Relaxed structures: R-3m CaCN2(01-12) on Pn-3m SiC2N4(110)

3 cells of CaCN2(01-12) on 1 of SiC2N4(110), with [20-2-1] along [001]; the film is strained by +4.5% and +0.8% in the plane and −0.1% along its normal. The learned potential PET-MAD placed the film on the substrate, for up to three pairs of terminations. DFT then relaxed up to 6 Å on each side of the interface, with the rest of the substrate held and the rest of the film rigid, and the same atoms of each slab alone.

The strained slab of R-3m CaCN2(01-12) alone (21 C, 21 Ca and 42 N atoms), relaxed in r2SCAN+rVV10:
84
Lattice="6.6394 0 0 0 9.3895 0 0 0 32" pbc="T T F"
N 2.002 2.464 7.111
N 4.215 5.593 7.111
N 6.428 8.723 7.111
Ca 6.349 1.738 7.432
C 2.974 1.777 7.383
Ca 1.923 4.867 7.432
C 5.187 4.907 7.383
C 0.761 8.037 7.383
Ca 4.136 7.997 7.432
N 3.96 1.081 7.675
N 6.173 4.211 7.675
N 1.747 7.341 7.675
N 6.423 1.683 9.82
N 1.997 4.813 9.82
N 4.21 7.943 9.82
C 0.733 1.02 10.232
Ca 4.052 1.019 10.168
C 2.946 4.149 10.232
Ca 6.265 4.149 10.168
Ca 1.838 7.278 10.168
C 5.159 7.279 10.232
N 1.684 0.355 10.64
N 3.897 3.484 10.64
N 6.11 6.614 10.64
N 4.304 0.788 12.571
N 6.517 3.918 12.571
N 2.091 7.048 12.571
Ca 1.945 0.218 13.082
C 5.267 0.223 13.084
Ca 4.158 3.348 13.082
C 0.84 3.352 13.084
C 3.054 6.482 13.084
Ca 6.371 6.478 13.082
N 1.802 2.785 13.596
N 4.015 5.915 13.596
N 6.228 9.045 13.596
N 4.382 3.08 15.487
N 6.595 6.21 15.487
N 2.169 9.34 15.487
Ca 2.023 2.51 15.998
C 5.345 2.515 15.999
C 0.918 5.644 15.999
Ca 4.236 5.64 15.998
C 3.132 8.774 15.999
Ca 6.449 8.77 15.998
N 6.306 1.948 16.511
N 1.88 5.077 16.511
N 4.093 8.207 16.511
N 2.247 2.243 18.403
N 4.46 5.372 18.403
N 0.034 8.502 18.403
C 3.21 1.677 18.915
Ca 6.527 1.673 18.913
Ca 2.101 4.802 18.913
C 5.423 4.807 18.915
C 0.996 7.937 18.915
Ca 4.314 7.932 18.913
N 4.171 1.11 19.427
N 6.384 4.24 19.427
N 1.958 7.37 19.427
N 0.164 1.529 21.364
N 2.378 4.659 21.364
N 4.591 7.789 21.364
C 1.112 0.872 21.787
Ca 4.43 0.875 21.849
Ca 0.003 4.005 21.849
C 3.325 4.002 21.787
Ca 2.216 7.135 21.849
C 5.538 7.132 21.787
N 2.058 0.215 22.211
N 4.271 3.345 22.211
N 6.484 6.475 22.211
N 4.552 0.789 24.354
N 0.125 3.919 24.354
N 2.339 7.049 24.354
Ca 2.162 0.141 24.608
Ca 4.375 3.27 24.608
Ca 6.588 6.4 24.608
C 5.536 0.102 24.675
C 1.109 3.232 24.675
C 3.322 6.362 24.675
N 2.079 2.552 24.964
N 4.292 5.682 24.964
N 6.505 8.812 24.964
